Relaxed crystal structures

MnPd2F6 (Cmmm), relaxed in r2SCAN+U:
{"group": "Cmmm", "cell": {"a": 6.995, "b": 7, "c": 10.101}, "sites": [["Pd", "2a", 0, 0, 0], ["Mn", "4k", 0, 0, 0.335], ["Pd", "2c", 0.5, 0, 0.5], ["Pd", "4l", 0, 0.5, 0.1689], ["F", "4g", 0.3069, 0, 0], ["F", "8o", 0.2981, 0, 0.3343], ["F", "4j", 0, 0.1886, 0.5], ["F", "8n", 0, 0.1904, 0.1731]]}

AgMnF5 (C2/c), relaxed in r2SCAN+U:
{"group": "C2/c", "cell": {"a": 7.628, "b": 7.854, "c": 7.586, "beta": 120.71}, "sites": [["Mn", "4a", 0, 0, 0], ["Ag", "4b", 0, 0.5, 0], ["F", "4e", 0, 0.0408, 0.25], ["F", "8f", 0.278, 0.9771, 0.1461], ["F", "8f", 0.0274, 0.2283, 0.9748]]}

Mn3Fe2F12 (R-3c), relaxed in r2SCAN+U:
{"group": "R-3c", "cell": {"a": 9.394, "c": 25.594}, "sites": [["Fe", "12c", 0, 0, 0.1453], ["Mn", "18e", 0.2722, 0, 0.25], ["F", "36f", 0.1131, 0.9224, 0.1909], ["F", "36f", 0.1926, 0.1279, 0.1029]]}

Mn3Fe2F12 (P2/c), relaxed in r2SCAN+U:
{"group": "P2/c", "cell": {"a": 4.692, "b": 8.933, "c": 10.104, "beta": 90.25}, "sites": [["Fe", "2e", 0, -0.0244, 0.25], ["Fe", "2c", 0, 0.5, 0], ["Mn", "2f", 0.5, 0.6375, 0.25], ["Mn", "4g", 0.4904, 0.1785, 0.4707], ["F", "4g", 0.2561, -0.0184, 0.41], ["F", "4g", 0.2327, 0.1276, 0.1748], ["F", "4g", 0.2498, 0.8246, 0.1662], ["F", "4g", 0.2322, 0.5001, 0.6544], ["F", "4g", 0.2557, 0.66, 0.4249], ["F", "4g", 0.2312, 0.3468, 0.4223]]}

MnPd2F6 (P-31m), relaxed in PBE0:
{"group": "P-31m", "cell": {"a": 5.487, "c": 4.651}, "sites": [["Mn", "1a", 0, 0, 0], ["Pd", "2d", "1/3", "2/3", 0.5], ["F", "6k", 0.3232, 0, 0.2524]]}

Mn2PdF6 (P-31m), relaxed in r2SCAN+U:
{"group": "P-31m", "cell": {"a": 5.471, "c": 4.554}, "sites": [["Pd", "1a", 0, 0, 0], ["Mn", "2d", "1/3", "2/3", 0.5], ["F", "6k", 0.3393, 0, 0.2628]]}

MnPd2F6 (Pbca), relaxed in r2SCAN+U:
{"group": "Pbca", "cell": {"a": 5.273, "b": 5.252, "c": 16.097}, "sites": [["Mn", "4a", 0, 0, 0], ["Pd", "8c", 0.0026, 0.0013, 0.335], ["F", "8c", 0.3453, 0.3496, 0.1095], ["F", "8c", 0.3391, 0.3367, 0.4495], ["F", "8c", 0.3476, 0.3452, 0.7794]]}

MnPd2F6 (Pbcn), relaxed in r2SCAN+U:
{"group": "Pbcn", "cell": {"a": 14.546, "b": 6.041, "c": 5.526}, "sites": [["Mn", "4c", 0, 0.1461, 0.25], ["Pd", "8d", 0.1648, 0.3543, 0.7508], ["F", "8d", 0.085, 0.3756, 0.4132], ["F", "8d", 0.0747, 0.1122, 0.9233], ["F", "8d", 0.2541, 0.1154, 0.5818]]}
